Relaxed surfaces of Pt4Ge3Al (Pm)

Miller indices refer to the conventional cell with roughly a = 5.7 Å, b = 3.7 Å, c = 6.2 Å, beta = 90.1°. A slab's termination, or an adsorbate's site, needn't be the most stable one. Unless it was free, the lattice is the bulk crystal's, which may come from another functional.

A (011) slab (3 Al, 9 Ge and 12 Pt atoms), relaxed in RPBE with the first 8 atoms held:
24
Lattice="5.7788 0 0 -0.0271 7.2848 0 0 0 22.8138" pbc="T T F"
Ge 4.741 2.249 10.35
Ge 3.936 5.842 10.32
Pt 5.772 0.088 11.237
Pt 2.855 3.682 11.208
Pt 2.869 0.686 11.595
Pt -0.006 4.321 11.59
Al 1.058 2.188 12.493
Ge 1.791 5.826 12.491
Ge 3.916 0.422 7.125
Ge 4.699 4.052 7.238
Pt -0.007 1.913 8.126
Pt 2.815 5.549 8.152
Pt 5.69 6.151 8.311
Pt 2.908 2.537 8.353
Ge 1.782 0.405 9.168
Al 1.049 4.037 9.239
Ge 4.635 0.392 13.617
Ge 3.887 4.001 13.637
Pt 2.794 1.888 14.516
Pt -0.007 5.512 14.49
Pt 5.733 2.544 14.665
Pt 2.866 6.14 14.709
Al 0.999 0.364 15.316
Ge 1.783 4.015 15.707

A (011) slab (3 Al, 9 Ge and 12 Pt atoms), relaxed in RPBE with the first 12 atoms held:
24
Lattice="5.7788 0 0 -0.0271 7.2848 0 0 0 22.8138" pbc="T T F"
Ge 3.916 0.422 5.875
Ge 4.699 4.052 5.988
Pt -0.007 1.913 6.876
Pt 2.815 5.549 6.902
Pt 2.908 2.537 7.103
Pt 5.69 6.151 7.061
Ge 1.782 0.405 7.918
Al 1.049 4.037 7.989
Ge 4.741 2.249 9.1
Ge 3.936 5.842 9.07
Pt 5.772 0.088 9.987
Pt 2.855 3.682 9.958
Pt 2.872 0.687 10.206
Pt 5.74 4.3 10.259
Ge 1.731 5.83 11.126
Al 1.125 2.202 11.19
Ge 4.635 0.396 12.332
Ge 3.865 4 12.381
Pt 2.792 1.874 13.221
Pt -0.019 5.507 13.189
Pt 5.739 2.55 13.348
Pt 2.837 6.15 13.344
Al 0.988 0.364 14.011
Ge 1.768 4.027 14.418

A (011) slab with O added as an adsorbate (6 Al, 18 Ge, 1 O and 24 Pt atoms), relaxed in RPBE with the first 24 atoms held:
49
Lattice="5.7517 7.2848 0 -5.8059 7.2848 0 0 0 22.8138" pbc="T T F"
Ge -1.89 7.707 5.875
Ge 3.889 7.707 5.875
Ge -1.08 4.052 5.988
Ge -1.107 11.336 5.988
Pt -0.007 1.913 6.876
Pt -2.963 5.549 6.902
Pt 2.815 5.549 6.902
Pt -0.034 9.198 6.876
Pt -0.089 6.151 7.061
Pt -2.897 9.821 7.103
Pt 2.881 9.821 7.103
Pt -0.116 13.435 7.061
Ge -4.024 7.69 7.918
Ge 1.755 7.69 7.918
Al 1.049 4.037 7.989
Al 1.022 11.322 7.989
Ge -1.038 2.249 9.1
Ge -1.842 5.842 9.07
Ge 3.936 5.842 9.07
Ge -1.065 9.534 9.1
Pt -0.007 0.088 9.987
Pt -2.924 3.682 9.958
Pt 2.855 3.682 9.958
Pt -0.034 7.373 9.987
Pt -0.048 4.295 10.236
Pt -2.921 7.962 10.195
Pt 2.844 7.973 10.197
Pt -0.082 11.581 10.247
Ge -4.074 5.827 11.112
Ge 1.741 5.806 11.105
Al 1.143 2.201 11.164
Al 1.074 9.485 11.166
Ge -1.202 7.665 12.321
Ge -1.91 4.032 12.364
Ge 4.696 7.692 12.359
Ge -2.079 11.272 12.598
Pt -0.001 5.553 13.041
Pt 2.756 9.18 13.146
Pt 2.885 6.211 13.233
Pt -3.083 9.086 13.187
Pt -0.067 12.789 13.207
Pt -0.052 2.554 13.266
Pt -3 6.137 13.32
Pt -0.097 9.818 13.322
Al 0.983 7.623 13.952
Al -4.852 7.569 14.332
Ge 1.72 11.293 14.373
Ge 1.535 2.757 15.37
O -4.876 8.372 15.903

A (011) slab with O added as an adsorbate (6 Al, 18 Ge, 1 O and 24 Pt atoms), relaxed in RPBE with the first 24 atoms held:
49
Lattice="5.7517 7.2848 0 -5.8059 7.2848 0 0 0 22.8138" pbc="T T F"
Ge -1.89 7.707 5.875
Ge 3.889 7.707 5.875
Ge -1.08 4.052 5.988
Ge -1.107 11.336 5.988
Pt -0.007 1.913 6.876
Pt -2.963 5.549 6.902
Pt 2.815 5.549 6.902
Pt -0.034 9.198 6.876
Pt -0.089 6.151 7.061
Pt -2.897 9.821 7.103
Pt 2.881 9.821 7.103
Pt -0.116 13.435 7.061
Ge -4.024 7.69 7.918
Ge 1.755 7.69 7.918
Al 1.049 4.037 7.989
Al 1.022 11.322 7.989
Ge -1.038 2.249 9.1
Ge -1.842 5.842 9.07
Ge 3.936 5.842 9.07
Ge -1.065 9.534 9.1
Pt -0.007 0.088 9.987
Pt -2.924 3.682 9.958
Pt 2.855 3.682 9.958
Pt -0.034 7.373 9.987
Pt -0.036 4.303 10.246
Pt -2.931 7.976 10.202
Pt 2.829 7.98 10.207
Pt -0.061 11.59 10.256
Ge -4.027 5.828 11.107
Ge 1.733 5.837 11.127
Al 1.125 2.201 11.183
Al 1.062 9.489 11.262
Ge 4.622 7.642 12.318
Ge -1.892 3.973 12.391
Ge -1.09 7.675 12.36
Ge -1.918 11.25 12.365
Pt 0.031 5.495 13.165
Pt -3.012 9.12 13.189
Pt 2.768 9.11 13.165
Pt -0.012 12.755 13.177
Pt -0.023 2.512 13.347
Pt -2.903 6.129 13.304
Pt 2.855 6.126 13.347
Pt -0.124 9.852 13.455
Al -4.794 7.603 13.991
Al 1.051 7.556 14.323
Ge 1.802 3.992 14.382
Ge 1.781 11.257 14.422
O 0.075 8.613 15.26

A (011) slab (6 Al, 18 Ge and 24 Pt atoms), relaxed in RPBE with the first 24 atoms held:
48
Lattice="5.7517 7.2848 0 -5.8059 7.2848 0 0 0 22.8138" pbc="T T F"
Ge -1.89 7.707 5.875
Ge 3.889 7.707 5.875
Ge -1.08 4.052 5.988
Ge -1.107 11.336 5.988
Pt -0.007 1.913 6.876
Pt -2.963 5.549 6.902
Pt 2.815 5.549 6.902
Pt -0.034 9.198 6.876
Pt -0.089 6.151 7.061
Pt -2.897 9.821 7.103
Pt 2.881 9.821 7.103
Pt -0.116 13.435 7.061
Ge -4.024 7.69 7.918
Ge 1.755 7.69 7.918
Al 1.049 4.037 7.989
Al 1.022 11.322 7.989
Ge -1.038 2.249 9.1
Ge -1.842 5.842 9.07
Ge 3.936 5.842 9.07
Ge -1.065 9.534 9.1
Pt -0.007 0.088 9.987
Pt -2.924 3.682 9.958
Pt 2.855 3.682 9.958
Pt -0.034 7.373 9.987
Pt -2.934 7.976 10.202
Pt 2.846 7.976 10.201
Pt -0.04 4.304 10.263
Pt -0.066 11.59 10.262
Ge -4.043 5.832 11.126
Ge 1.734 5.831 11.122
Al 1.125 2.205 11.189
Al 1.098 9.489 11.186
Ge -1.17 7.697 12.33
Ge 4.613 7.698 12.331
Ge -1.911 4.016 12.382
Ge -1.936 11.303 12.379
Pt -0.016 5.526 13.187
Pt -3.01 9.177 13.218
Pt 2.768 9.174 13.214
Pt -0.042 12.813 13.19
Pt -0.032 2.569 13.347
Pt -2.94 6.169 13.344
Pt 2.84 6.172 13.336
Pt -0.06 9.855 13.343
Al -4.812 7.668 14.017
Al 0.964 7.667 14.011
Ge 1.771 4.052 14.418
Ge 1.743 11.334 14.423

A (011) slab with CO added as an adsorbate (6 Al, 1 C, 18 Ge, 1 O and 24 Pt atoms), relaxed in RPBE with the first 24 atoms held:
50
Lattice="5.7517 7.2848 0 -5.8059 7.2848 0 0 0 22.8138" pbc="T T F"
Ge 1.783 4.015 5.857
Ge 1.756 11.299 5.857
Al -4.807 7.649 6.247
Al 0.972 7.649 6.247
Pt -0.046 2.544 6.899
Pt -2.913 6.14 6.855
Pt 2.866 6.14 6.855
Pt -0.073 9.829 6.899
Pt -3.012 9.173 7.048
Pt 2.767 9.173 7.048
Pt -0.007 5.512 7.074
Pt -0.034 12.797 7.074
Ge -1.892 4.001 7.927
Ge -1.171 7.677 7.947
Ge 4.608 7.677 7.947
Ge -1.919 11.285 7.927
Al 1.058 2.188 9.07
Ge -3.988 5.826 9.073
Ge 1.791 5.826 9.073
Al 1.031 9.473 9.07
Pt -0.006 4.321 9.974
Pt -2.937 7.971 9.969
Pt 2.841 7.971 9.969
Pt -0.033 11.605 9.974
Pt 0.025 0.12 10.211
Pt -0.012 7.41 10.206
Pt -2.902 3.693 10.288
Pt 2.836 3.723 10.254
Ge -1.15 9.518 11.134
Ge -1.755 5.836 11.168
Ge 4.021 5.853 11.165
Ge -1.072 2.21 11.263
Al 0.976 4.008 12.317
Ge -4.077 7.691 12.339
Ge 1.722 7.668 12.333
Al 0.973 11.289 12.295
Pt -2.922 9.83 13.075
Pt -0.127 6.15 13.197
Pt 2.852 9.82 13.167
Pt -0.166 13.417 13.186
Pt 2.796 5.503 13.282
Pt -3.027 5.555 13.275
Pt -0.074 9.162 13.348
Pt -0.036 1.881 13.658
Ge -1.238 4.134 14.327
Ge -1.139 11.309 14.289
Ge -1.92 7.703 14.383
Ge 3.606 7.662 14.466
C 0.574 1.655 15.472
O 0.922 1.572 16.57

A (011) slab with CO added as an adsorbate (6 Al, 1 C, 18 Ge, 1 O and 24 Pt atoms), relaxed in RPBE with the first 24 atoms held:
50
Lattice="5.7517 7.2848 0 -5.8059 7.2848 0 0 0 22.8138" pbc="T T F"
Ge -1.89 7.707 5.875
Ge 3.889 7.707 5.875
Ge -1.08 4.052 5.988
Ge -1.107 11.336 5.988
Pt -0.007 1.913 6.876
Pt -2.963 5.549 6.902
Pt 2.815 5.549 6.902
Pt -0.034 9.198 6.876
Pt -0.089 6.151 7.061
Pt -2.897 9.821 7.103
Pt 2.881 9.821 7.103
Pt -0.116 13.435 7.061
Ge -4.024 7.69 7.918
Ge 1.755 7.69 7.918
Al 1.049 4.037 7.989
Al 1.022 11.322 7.989
Ge -1.038 2.249 9.1
Ge -1.842 5.842 9.07
Ge 3.936 5.842 9.07
Ge -1.065 9.534 9.1
Pt -0.007 0.088 9.987
Pt -2.924 3.682 9.958
Pt 2.855 3.682 9.958
Pt -0.034 7.373 9.987
Pt -2.936 7.969 10.212
Pt 2.856 7.97 10.197
Pt -0.038 4.291 10.269
Pt -0.065 11.577 10.267
Ge -4.047 5.827 11.128
Ge 1.728 5.837 11.136
Al 1.125 2.201 11.189
Al 1.112 9.48 11.199
Ge 4.588 7.679 12.332
Ge -1.93 3.978 12.379
Ge -1.144 7.676 12.352
Ge -1.956 11.29 12.383
Pt -0.034 5.496 13.162
Pt -3.009 9.152 13.213
Pt -0.049 12.786 13.178
Pt -0.039 2.544 13.344
Pt -2.939 6.139 13.347
Pt 2.749 9.143 13.255
Pt -0.078 9.835 13.335
Pt 2.823 6.155 13.358
Al -4.816 7.643 13.996
Al 0.95 7.632 14.127
Ge 1.747 4.043 14.422
Ge 1.726 11.299 14.419
C 0.547 7.553 16.142
O 0.342 7.508 17.271
